Relaxed structures from a DFT study of In on Mo's site at the 1/2⟨111⟩ edge dislocation in Mo (Im-3m)

They can include metastable forms and reference structures, such as a clean host or a free molecule. Learned potentials proposed many of the starting structures, and made any amorphous part.

The defect in the dipole's cell (InMo608), relaxed in PBEsol with the first 430 atoms held:
609
Lattice="39.4671 0 0 0.48 30.9928 -2.5555 0 0 7.6665" pbc="T T T"
Mo 0.737 15.525 -1.279
Mo 19.166 15.548 -1.276
Mo 3.352 15.666 -1.283
Mo 16.553 15.688 -1.271
Mo 5.978 15.79 -1.285
Mo 13.926 15.808 -1.269
Mo 8.623 15.868 -1.281
Mo 11.278 15.875 -1.274
Mo 19.305 20.083 -1.265
Mo 3.249 20.169 -1.292
Mo 16.651 20.191 -1.264
Mo 5.921 20.255 -1.288
Mo 8.605 20.305 -1.281
Mo 11.294 20.31 -1.274
Mo 13.979 20.27 -1.267
Mo 3.116 24.606 -1.279
Mo 16.776 24.633 -1.279
Mo 5.853 24.684 -1.278
Mo 8.585 24.732 -1.278
Mo 11.314 24.739 -1.277
Mo 14.043 24.704 -1.277
Mo 19.711 28.874 -1.284
Mo 2.982 28.958 -1.275
Mo 16.897 29.002 -1.282
Mo 5.782 29.067 -1.276
Mo 8.563 29.141 -1.276
Mo 14.105 29.103 -1.283
Mo 11.332 29.156 -1.281
Mo 7.921 9.15 -0.061
Mo 0.536 0.027 -0.001
Mo 17.433 0.123 -0.001
Mo 3.369 0.162 -0.002
Mo 6.193 0.287 -0.003
Mo 14.602 0.259 -0.001
Mo 8.998 0.365 -0.001
Mo 11.792 0.355 -0.001
Mo 26 4.092 0.002
Mo 28.751 4.053 -0.001
Mo 31.499 4.063 -0.003
Mo 34.255 4.121 -0.004
Mo 23.237 4.174 0.003
Mo 37.024 4.211 -0.005
Mo 0.342 4.321 -0.009
Mo 20.457 4.281 0.006
Mo 3.151 4.448 -0.015
Mo 17.654 4.41 0.012
Mo 6.005 4.602 -0.018
Mo 14.806 4.567 0.015
Mo 11.882 4.737 0
Mo 8.942 4.756 -0.001
Mo 26.061 8.509 -0.007
Mo 28.769 8.474 -0.003
Mo 31.477 8.481 0.001
Mo 34.185 8.527 0.005
Mo 23.36 8.578 -0.009
Mo 36.887 8.604 0.007
Mo 20.668 8.673 -0.008
Mo 39.581 8.703 0.005
Mo 2.783 8.817 0
Mo 17.996 8.785 -0.003
Mo 15.368 8.926 0.015
Mo 5.402 8.957 -0.021
Mo 10.372 9.237 0.008
Mo 28.786 12.909 -0.006
Mo 31.459 12.915 0.003
Mo 26.12 12.958 -0.013
Mo 34.122 12.977 0.009
Mo 23.472 13.054 -0.015
Mo 36.768 13.08 0.011
Mo 20.845 13.179 -0.012
Mo 39.395 13.207 0.009
Mo 2.541 13.349 0.006
Mo 18.233 13.32 -0.008
Mo 5.145 13.5 0.004
Mo 15.631 13.474 -0.004
Mo 7.76 13.626 0.002
Mo 13.021 13.609 -0.001
Mo 10.391 13.67 0
Mo 20.969 17.727 0.007
Mo 39.271 17.75 -0.011
Mo 2.426 17.883 -0.013
Mo 18.353 17.864 0.012
Mo 5.066 17.995 -0.012
Mo 15.719 17.981 0.014
Mo 7.724 18.072 -0.007
Mo 10.396 18.096 0.002
Mo 13.065 18.064 0.01
Mo 2.286 22.367 -0.008
Mo 15.813 22.448 0.007
Mo 18.508 22.36 0.006
Mo 4.986 22.452 -0.007
Mo 7.693 22.509 -0.004
Mo 10.401 22.529 0.001
Mo 13.109 22.507 0.004
Mo 2.124 26.756 0.004
Mo 18.688 26.756 -0.007
Mo 4.898 26.854 0.002
Mo 7.657 26.924 0.001
Mo 10.407 26.95 0
Mo 13.156 26.926 -0.003
Mo 15.914 26.857 -0.004
Mo 21.696 30.924 -0.001
Mo 12.836 9.119 0.058
Mo 4.847 6.682 1.25
Mo 7.726 6.818 1.226
Mo 22.242 2.038 1.281
Mo 36.157 2.006 1.274
Mo 38.969 2.127 1.272
Mo 19.421 2.17 1.283
Mo 2.33 2.26 1.269
Mo 16.58 2.319 1.285
Mo 5.179 2.408 1.269
Mo 8.033 2.543 1.271
Mo 13.721 2.477 1.281
Mo 10.875 2.571 1.279
Mo 25.12 6.316 1.276
Mo 27.85 6.268 1.276
Mo 30.578 6.262 1.276
Mo 33.309 6.298 1.277
Mo 22.385 6.396 1.278
Mo 36.044 6.367 1.277
Mo 19.643 6.496 1.283
Mo 38.785 6.46 1.275
Mo 2.066 6.567 1.267
Mo 16.886 6.612 1.296
Mo 14.068 6.742 1.31
Mo 11.056 6.852 1.3
Mo 27.882 10.699 1.27
Mo 30.571 10.69 1.277
Mo 33.258 10.725 1.284
Mo 22.534 10.842 1.262
Mo 25.2 10.752 1.264
Mo 35.934 10.801 1.29
Mo 38.594 10.906 1.29
Mo 1.764 11.03 1.288
Mo 19.887 10.957 1.265
Mo 17.268 11.093 1.27
Mo 4.369 11.178 1.281
Mo 14.681 11.264 1.281
Mo 6.945 11.353 1.271
Mo 12.107 11.42 1.286
Mo 9.524 11.462 1.274
Mo 22.646 15.356 1.27
Mo 38.463 15.43 1.279
Mo 20.036 15.499 1.276
Mo 1.608 15.573 1.275
Mo 17.425 15.642 1.284
Mo 4.225 15.71 1.271
Mo 6.857 15.822 1.271
Mo 14.804 15.772 1.287
Mo 9.509 15.879 1.276
Mo 12.163 15.86 1.284
Mo 1.477 20.097 1.264
Mo 4.138 20.201 1.263
Mo 14.872 20.248 1.29
Mo 17.538 20.157 1.291
Mo 6.814 20.276 1.27
Mo 9.502 20.311 1.276
Mo 12.19 20.302 1.284
Mo 4.029 24.635 1.277
Mo 17.689 24.604 1.276
Mo 6.765 24.704 1.276
Mo 9.495 24.739 1.278
Mo 12.223 24.732 1.278
Mo 14.953 24.684 1.278
Mo 1.106 28.876 1.282
Mo 3.917 28.997 1.28
Mo 17.833 28.961 1.272
Mo 6.712 29.097 1.28
Mo 12.255 29.145 1.275
Mo 15.033 29.074 1.272
Mo 9.486 29.154 1.278
Mo 37.95 4.246 2.55
Mo 1.275 4.361 2.545
Mo 4.096 4.495 2.539
Mo 6.971 4.659 2.537
Mo 26.964 8.493 2.55
Mo 21.564 8.639 2.547
Mo 24.26 8.552 2.547
Mo 6.254 9.014 2.521
Mo 8.748 9.203 2.507
Mo 27.007 12.936 2.544
Mo 24.353 13.019 2.54
Mo 21.718 13.135 2.542
Mo 19.102 13.271 2.546
Mo 0.676 17.796 2.544
Mo 3.303 17.923 2.542
Mo 5.95 18.025 2.544
Mo 3.185 22.398 2.547
Mo 5.887 22.475 2.549
Mo 19.617 26.718 2.547
Mo 1.48 0.072 2.554
Mo 18.378 0.075 2.554
Mo 4.312 0.206 2.554
Mo 15.544 0.216 2.554
Mo 7.13 0.321 2.553
Mo 12.727 0.331 2.556
Mo 9.93 0.373 2.554
Mo 24.16 4.143 2.558
Mo 26.917 4.074 2.557
Mo 29.666 4.051 2.554
Mo 32.417 4.078 2.552
Mo 35.176 4.148 2.552
Mo 21.386 4.243 2.561
Mo 18.592 4.365 2.566
Mo 15.761 4.51 2.57
Mo 12.871 4.684 2.567
Mo 9.923 4.78 2.555
Mo 29.671 8.472 2.554
Mo 32.38 8.492 2.558
Mo 35.087 8.55 2.561
Mo 37.787 8.635 2.562
Mo 1.008 8.739 2.56
Mo 18.882 8.746 2.551
Mo 3.665 8.86 2.552
Mo 16.235 8.876 2.562
Mo 13.665 9.045 2.599
Mo 11.18 9.222 2.593
Mo 29.677 12.905 2.552
Mo 32.348 12.93 2.561
Mo 35.006 13.008 2.566
Mo 37.646 13.12 2.566
Mo 0.801 13.253 2.564
Mo 3.409 13.399 2.561
Mo 16.498 13.422 2.551
Mo 6.015 13.547 2.559
Mo 13.892 13.569 2.553
Mo 8.635 13.652 2.557
Mo 11.269 13.661 2.556
Mo 19.227 17.82 2.566
Mo 16.6 17.945 2.569
Mo 13.952 18.041 2.567
Mo 8.614 18.086 2.55
Mo 11.287 18.092 2.56
Mo 19.405 22.326 2.561
Mo 16.712 22.421 2.562
Mo 8.596 22.52 2.553
Mo 11.304 22.526 2.557
Mo 14.012 22.491 2.56
Mo 3.05 26.791 2.558
Mo 16.837 26.826 2.55
Mo 5.819 26.882 2.557
Mo 8.574 26.938 2.556
Mo 11.323 26.948 2.554
Mo 14.074 26.907 2.552
Mo 39.539 30.976 2.555
Mo 23.177 1.997 3.836
Mo 37.092 2.045 3.829
Mo 20.364 2.124 3.837
Mo 0.443 2.17 3.827
Mo 3.277 2.308 3.824
Mo 17.53 2.267 3.84
Mo 14.674 2.425 3.839
Mo 6.132 2.458 3.825
Mo 8.98 2.568 3.826
Mo 11.822 2.555 3.837
Mo 26.031 6.296 3.831
Mo 28.759 6.262 3.831
Mo 31.488 6.269 3.831
Mo 34.22 6.318 3.832
Mo 23.297 6.366 3.832
Mo 36.957 6.397 3.832
Mo 0.233 6.494 3.828
Mo 20.558 6.461 3.835
Mo 2.987 6.605 3.816
Mo 17.809 6.572 3.845
Mo 5.788 6.724 3.801
Mo 8.73 6.847 3.791
Mo 26.093 10.73 3.821
Mo 28.778 10.691 3.827
Mo 31.467 10.697 3.834
Mo 34.152 10.747 3.842
Mo 23.421 10.809 3.817
Mo 36.823 10.834 3.845
Mo 20.767 10.916 3.819
Mo 39.476 10.945 3.845
Mo 18.138 11.045 3.824
Mo 2.636 11.076 3.842
Mo 5.231 11.236 3.833
Mo 15.54 11.203 3.832
Mo 7.805 11.399 3.826
Mo 12.967 11.376 3.841
Mo 10.387 11.468 3.835
Mo 23.518 15.311 3.824
Mo 36.719 15.337 3.837
Mo 20.905 15.451 3.829
Mo 39.334 15.478 3.833
Mo 2.48 15.62 3.828
Mo 18.296 15.595 3.837
Mo 15.679 15.732 3.841
Mo 5.101 15.752 3.825
Mo 7.739 15.848 3.828
Mo 13.045 15.837 3.841
Mo 10.394 15.881 3.835
Mo 2.362 20.134 3.819
Mo 18.423 20.121 3.846
Mo 5.028 20.23 3.821
Mo 15.762 20.221 3.846
Mo 7.709 20.293 3.827
Mo 10.398 20.313 3.834
Mo 13.085 20.288 3.841
Mo 2.202 24.575 3.833
Mo 18.602 24.572 3.83
Mo 4.942 24.661 3.832
Mo 7.675 24.72 3.832
Mo 10.405 24.741 3.833
Mo 13.133 24.72 3.833
Mo 15.864 24.66 3.832
Mo 2.045 28.918 3.836
Mo 18.771 28.919 3.827
Mo 4.851 29.034 3.835
Mo 15.964 29.04 3.828
Mo 7.638 29.122 3.835
Mo 13.179 29.128 3.829
Mo 10.409 29.159 3.832
Mo 15.018 6.695 3.86
Mo 12.106 6.833 3.881
Mo 19.324 0.027 5.11
Mo 2.425 0.117 5.11
Mo 5.254 0.248 5.109
Mo 16.488 0.17 5.109
Mo 8.065 0.348 5.109
Mo 13.663 0.298 5.111
Mo 10.86 0.369 5.109
Mo 25.081 4.116 5.113
Mo 27.834 4.061 5.111
Mo 30.582 4.054 5.108
Mo 33.335 4.097 5.107
Mo 22.313 4.207 5.115
Mo 36.099 4.179 5.106
Mo 19.526 4.322 5.119
Mo 38.878 4.283 5.103
Mo 2.211 4.403 5.099
Mo 5.047 4.546 5.093
Mo 16.71 4.458 5.126
Mo 13.843 4.626 5.127
Mo 7.948 4.712 5.099
Mo 10.895 4.772 5.108
Mo 25.16 8.528 5.103
Mo 27.866 8.482 5.106
Mo 30.574 8.474 5.11
Mo 33.283 8.508 5.114
Mo 22.462 8.607 5.102
Mo 35.988 8.576 5.117
Mo 19.774 8.708 5.104
Mo 38.685 8.668 5.117
Mo 1.898 8.776 5.114
Mo 17.114 8.829 5.112
Mo 4.54 8.907 5.101
Mo 14.512 8.981 5.139
Mo 7.095 9.082 5.061
Mo 9.574 9.234 5.087
Mo 27.895 12.919 5.101
Mo 30.568 12.907 5.111
Mo 25.235 12.986 5.096
Mo 33.236 12.951 5.118
Mo 35.888 13.042 5.121
Mo 22.594 13.093 5.096
Mo 19.972 13.224 5.099
Mo 38.521 13.163 5.121
Mo 1.672 13.3 5.119
Mo 4.277 13.45 5.115
Mo 17.365 13.37 5.104
Mo 14.762 13.523 5.107
Mo 6.886 13.59 5.114
Mo 12.146 13.64 5.111
Mo 9.513 13.667 5.112
Mo 1.55 17.84 5.099
Mo 20.099 17.774 5.12
Mo 17.478 17.906 5.124
Mo 4.184 17.96 5.098
Mo 14.837 18.013 5.123
Mo 6.836 18.051 5.101
Mo 9.504 18.094 5.109
Mo 12.177 18.081 5.118
Mo 1.388 22.334 5.103
Mo 4.085 22.426 5.103
Mo 17.611 22.392 5.118
Mo 6.79 22.494 5.105
Mo 9.499 22.527 5.11
Mo 12.207 22.519 5.113
Mo 14.913 22.471 5.117
Mo 3.974 26.824 5.113
Mo 17.761 26.792 5.105
Mo 6.739 26.905 5.112
Mo 9.491 26.947 5.111
Mo 12.239 26.94 5.108
Mo 14.993 26.884 5.107
Mo 20.75 30.972 5.11
Mo 12.011 9.179 5.168
Mo 6.746 6.771 6.35
Mo 21.304 2.08 6.392
Mo 38.03 2.085 6.383
Mo 1.385 2.214 6.382
Mo 18.477 2.218 6.394
Mo 4.227 2.357 6.38
Mo 15.628 2.372 6.396
Mo 7.084 2.505 6.384
Mo 12.77 2.521 6.391
Mo 9.927 2.575 6.386
Mo 24.209 6.34 6.387
Mo 26.94 6.28 6.386
Mo 29.668 6.26 6.387
Mo 32.398 6.281 6.387
Mo 35.132 6.341 6.387
Mo 21.472 6.427 6.389
Mo 37.871 6.428 6.387
Mo 1.149 6.53 6.381
Mo 18.727 6.533 6.397
Mo 3.913 6.644 6.367
Mo 15.956 6.653 6.412
Mo 13.098 6.794 6.433
Mo 9.837 6.851 6.375
Mo 26.987 10.712 6.378
Mo 29.674 10.688 6.385
Mo 32.363 10.709 6.392
Mo 24.31 10.779 6.374
Mo 35.044 10.772 6.399
Mo 21.649 10.878 6.373
Mo 37.71 10.868 6.401
Mo 0.888 10.987 6.401
Mo 19.011 11 6.377
Mo 3.505 11.125 6.396
Mo 16.403 11.146 6.383
Mo 6.089 11.297 6.385
Mo 13.826 11.325 6.396
Mo 8.665 11.438 6.381
Mo 11.248 11.452 6.396
Mo 21.775 15.403 6.383
Mo 37.592 15.383 6.391
Mo 29.692 19.516 -1.282
Mo 27.109 19.627 -1.294
Mo 32.276 19.586 -1.266
Mo 24.533 19.798 -1.277
Mo 34.848 19.76 -1.277
Mo 37.443 19.923 -1.288
Mo 21.934 19.952 -1.269
Mo 0.598 20.057 -1.292
Mo 27.904 24.177 -1.329
Mo 25.034 24.306 -1.299
Mo 22.258 24.427 -1.293
Mo 37.093 24.397 -1.266
Mo 19.513 24.537 -1.281
Mo 39.841 24.509 -1.275
Mo 31.099 28.434 -1.27
Mo 28.235 28.459 -1.278
Mo 33.936 28.536 -1.277
Mo 25.386 28.589 -1.287
Mo 22.538 28.736 -1.287
Mo 36.802 28.699 -1.271
Mo 39.632 28.833 -1.274
Mo 31.41 24.103 -1.185
Mo 34.299 24.271 -1.243
Mo 28.898 21.761 -0.052
Mo 28.8 17.333 -0.003
Mo 31.44 17.34 -0.001
Mo 26.177 17.429 0
Mo 34.063 17.447 -0.004
Mo 23.574 17.578 0.003
Mo 36.666 17.6 -0.006
Mo 26.412 21.959 -0.033
Mo 33.831 21.979 0.026
Mo 23.834 22.123 -0.005
Mo 36.417 22.139 0
Mo 21.189 22.251 0.003
Mo 39.069 22.263 -0.006
Mo 30.141 26.203 -0.002
Mo 27.163 26.332 -0.012
Mo 33.118 26.342 0.008
Mo 24.296 26.5 -0.016
Mo 35.983 26.511 0.012
Mo 21.476 26.636 -0.012
Mo 38.802 26.642 0.008
Mo 30.144 30.623 -0.002
Mo 27.341 30.682 0.001
Mo 32.947 30.687 -0.004
Mo 24.526 30.788 0
Mo 35.764 30.797 -0.002
Mo 38.597 30.932 -0.001
Mo 31.34 21.774 0.053
Mo 28.876 24.099 1.178
Mo 25.975 24.26 1.238
Mo 30.586 1.849 1.274
Mo 25.038 1.931 1.279
Mo 27.819 1.858 1.279
Mo 33.361 1.903 1.275
Mo 27.908 15.138 1.27
Mo 30.564 15.118 1.277
Mo 25.267 15.227 1.266
Mo 33.215 15.177 1.285
Mo 35.848 15.29 1.284
Mo 30.549 19.52 1.279
Mo 27.965 19.574 1.263
Mo 33.132 19.644 1.289
Mo 25.394 19.74 1.272
Mo 35.71 19.819 1.272
Mo 22.803 19.904 1.283
Mo 20.185 20.042 1.289
Mo 38.313 19.97 1.265
Mo 32.375 24.186 1.324
Mo 35.237 24.317 1.294
Mo 23.176 24.386 1.261
Mo 38.01 24.436 1.288
Mo 1.29 24.542 1.277
Mo 20.428 24.502 1.271
Mo 29.185 28.431 1.267
Mo 26.348 28.527 1.274
Mo 32.049 28.465 1.275
Mo 34.899 28.598 1.284
Mo 23.483 28.689 1.268
Mo 37.746 28.744 1.283
Mo 20.651 28.83 1.271
Mo 34.93 17.498 2.55
Mo 37.535 17.65 2.548
Mo 29.704 21.721 2.535
Mo 27.239 21.888 2.506
Mo 24.702 22.07 2.541
Mo 0.494 22.299 2.547
Mo 28.169 26.261 2.548
Mo 31.177 26.33 2.493
Mo 25.241 26.451 2.532
Mo 22.414 26.591 2.543
Mo 29.681 17.325 2.554
Mo 27.049 17.389 2.554
Mo 32.315 17.368 2.553
Mo 24.44 17.524 2.557
Mo 21.839 17.679 2.562
Mo 32.174 21.837 2.606
Mo 34.685 22.033 2.569
Mo 22.074 22.213 2.559
Mo 37.295 22.185 2.553
Mo 34.083 26.406 2.572
Mo 36.926 26.556 2.568
Mo 39.734 26.683 2.561
Mo 28.279 30.649 2.554
Mo 31.075 30.634 2.554
Mo 25.465 30.747 2.555
Mo 33.88 30.714 2.554
Mo 36.708 30.843 2.553
Mo 22.637 30.88 2.555
Mo 28.744 1.848 3.834
Mo 25.97 1.897 3.834
Mo 31.511 1.862 3.83
Mo 34.294 1.937 3.83
Mo 28.793 15.123 3.827
Mo 31.449 15.13 3.835
Mo 26.144 15.191 3.823
Mo 34.096 15.209 3.84
Mo 28.823 19.542 3.818
Mo 31.418 19.55 3.845
Mo 26.248 19.673 3.824
Mo 33.994 19.691 3.838
Mo 23.669 19.852 3.836
Mo 36.575 19.872 3.826
Mo 21.061 19.998 3.843
Mo 39.188 20.015 3.82
In 30.146 24.136 3.829
Mo 26.889 24.208 3.785
Mo 24.112 24.348 3.809
Mo 21.34 24.464 3.825
Mo 38.929 24.473 3.837
Mo 30.142 28.439 3.833
Mo 27.287 28.494 3.818
Mo 32.997 28.502 3.846
Mo 24.435 28.638 3.824
Mo 35.849 28.648 3.84
Mo 21.592 28.784 3.825
Mo 38.691 28.789 3.838
Mo 33.385 24.219 3.875
Mo 36.158 24.359 3.852
Mo 30.56 17.328 5.108
Mo 27.925 17.357 5.109
Mo 33.191 17.403 5.108
Mo 25.31 17.477 5.112
Mo 35.8 17.547 5.106
Mo 22.706 17.627 5.116
Mo 38.403 17.701 5.102
Mo 30.533 21.724 5.135
Mo 28.066 21.821 5.059
Mo 25.561 22.016 5.091
Mo 35.547 22.086 5.12
Mo 22.958 22.17 5.11
Mo 38.181 22.227 5.104
Mo 20.297 22.289 5.116
Mo 32.114 26.269 5.116
Mo 26.198 26.395 5.091
Mo 23.352 26.546 5.094
Mo 35.038 26.462 5.13
Mo 37.863 26.599 5.119
Mo 1.198 26.721 5.116
Mo 20.544 26.678 5.101
Mo 29.212 30.632 5.109
Mo 26.408 30.707 5.11
Mo 32.008 30.653 5.11
Mo 23.581 30.835 5.11
Mo 34.824 30.755 5.109
Mo 37.651 30.886 5.109
Mo 33.003 21.906 5.155
Mo 29.107 26.325 5.171
Mo 29.665 1.843 6.387
Mo 26.894 1.875 6.391
Mo 32.436 1.88 6.385
Mo 24.11 1.963 6.39
Mo 35.222 1.969 6.386
Mo 29.678 15.116 6.386
Mo 32.333 15.15 6.393
Mo 27.026 15.162 6.377
Mo 34.973 15.247 6.396
Mo 24.392 15.267 6.378
